Relaxed surfaces of V2Pd4Au3 (Immm)

Miller indices refer to the conventional cell with roughly a = 2.8 Å, b = 3.9 Å, c = 25.6 Å. A slab's termination, or an adsorbate's site, needn't be the most stable one. Unless it was free, the lattice is the bulk crystal's, which may come from another functional.

A (001) slab (12 Au, 16 Pd and 8 V atoms), relaxed in r2SCAN:
36
Lattice="5.619 0 0 0.0061 7.6721 0 0 0 27.558" pbc="T T F"
Au 0.003 0 7.567
Au 2.812 0 7.567
Au 1.409 2.054 8.877
Au 4.218 2.054 8.877
Au 1.412 5.618 8.877
Au 4.222 5.618 8.877
Pd 0.006 3.835 10.44
Pd 2.815 3.835 10.44
Pd 0.008 7.671 10.402
Pd 2.817 7.671 10.402
V 1.403 1.917 11.755
V 4.212 1.917 11.755
V 1.412 5.755 11.755
V 4.222 5.755 11.755
Pd 2.812 3.844 13.111
Pd 5.621 3.844 13.111
Pd 0.006 7.665 13.066
Pd 2.815 7.665 13.066
Pd 1.407 1.911 14.447
Pd 4.217 1.911 14.447
Pd 1.41 5.762 14.492
Pd 4.219 5.762 14.492
V 2.806 -0.001 15.803
V 5.616 -0.001 15.803
V 0.006 3.837 15.803
V 2.816 3.837 15.803
Pd 1.403 1.919 17.118
Pd 4.213 1.919 17.118
Pd 1.408 5.756 17.156
Pd 4.217 5.756 17.156
Au 2.807 0.136 18.681
Au 5.616 0.136 18.681
Au 2.81 3.701 18.681
Au 5.619 3.701 18.681
Au 1.407 5.754 19.991
Au 4.216 5.754 19.991

A (001) slab (6 Au, 8 Pd and 4 V atoms), relaxed in r2SCAN with the first 6 atoms held:
18
Lattice="4.753 0 0 -1.4354 4.5349 0 0 0 25.9397" pbc="T T F"
Pd 2.377 0 11.462
Pd -0.718 2.267 11.462
Pd 0 0 12.859
Pd 1.659 2.267 12.859
V 2.377 0 14.18
V -0.718 2.267 14.18
Au 0 0 7.341
Au 1.659 2.267 7.341
Pd 2.377 0 8.797
Pd -0.718 2.267 8.797
V 0 0 10.127
V 1.659 2.267 10.127
Pd 0 0 15.531
Pd 1.659 2.267 15.531
Au 2.377 0 17.072
Au -0.718 2.267 17.072
Au 0 0 18.602
Au 1.659 2.267 18.602
